Relaxed point defects in CdAl2GeAs4 (I-4)

Each is one defect in a periodic cell, named by the atoms that it adds and removes. Nearby atoms may have rearranged, and its site needn't be the most stable one. Unless it was free, the lattice is the bulk crystal's, which may come from another functional.

One Cd vacancy (Al16As32Cd7Ge8), relaxed in r2SCAN+rVV10:
63
Lattice="-11.4872 0 0 0 -11.4872 0 17.2309 17.2309 11.5233" pbc="T T T"
Al -8.701 -8.686 0.031
Cd -5.744 -5.744 0
Al -2.787 -2.802 0.031
Cd -5.744 0 0.013
As -1.33 -1.264 1.297
As 1.33 1.264 1.297
As -7.29 -7.262 1.474
As -1.511 -7.251 1.474
As -4.197 -4.225 1.474
As 1.511 -4.236 1.474
As -7.275 -1.489 1.496
As -4.212 1.489 1.496
Al -0.036 -2.795 2.794
Ge -2.817 -0.043 2.826
Ge 2.817 0.043 2.826
Al 0.036 2.795 2.794
Ge -2.856 -5.742 2.872
Ge 2.856 -5.745 2.872
Al -5.743 -2.865 2.878
Al -5.745 2.865 2.878
As -1.361 -4.356 4.247
As 1.361 4.356 4.247
As 4.361 -4.393 4.268
As -4.348 -1.356 4.266
As 1.381 -1.357 4.259
As -1.381 1.357 4.259
As 4.348 1.356 4.266
As -4.361 4.393 4.268
Al 0 0 5.75
Cd 2.862 -2.87 5.758
Al 5.744 0 5.762
Cd -2.862 2.87 5.758
Cd 2.873 2.882 5.766
Al 0 5.744 5.762
Al 5.744 5.744 5.774
Cd 8.614 8.606 5.766
As 1.351 1.383 7.255
As 7.099 1.396 7.257
As 4.386 4.363 7.265
As 10.1 4.383 7.276
As 1.387 7.104 7.276
As 7.101 7.124 7.265
As 4.388 10.091 7.257
As 10.136 10.105 7.255
Al 2.878 11.486 8.645
Al 8.609 11.488 8.645
Ge 5.787 2.926 8.697
Ge 11.486 2.887 8.651
Al 8.538 5.708 8.729
Al 2.949 5.779 8.729
Ge 5.701 8.561 8.697
Ge 11.489 8.6 8.651
As 12.995 4.233 10.05
As 9.98 7.255 10.05
As 13.006 9.941 10.049
As 7.232 9.956 10.027
As 4.255 13.019 10.027
As 9.969 13.034 10.049
As 7.008 4.414 10.227
As 4.479 7.073 10.227
Al 14.429 8.53 11.492
Cd 5.744 11.487 11.51
Al 8.545 14.444 11.492
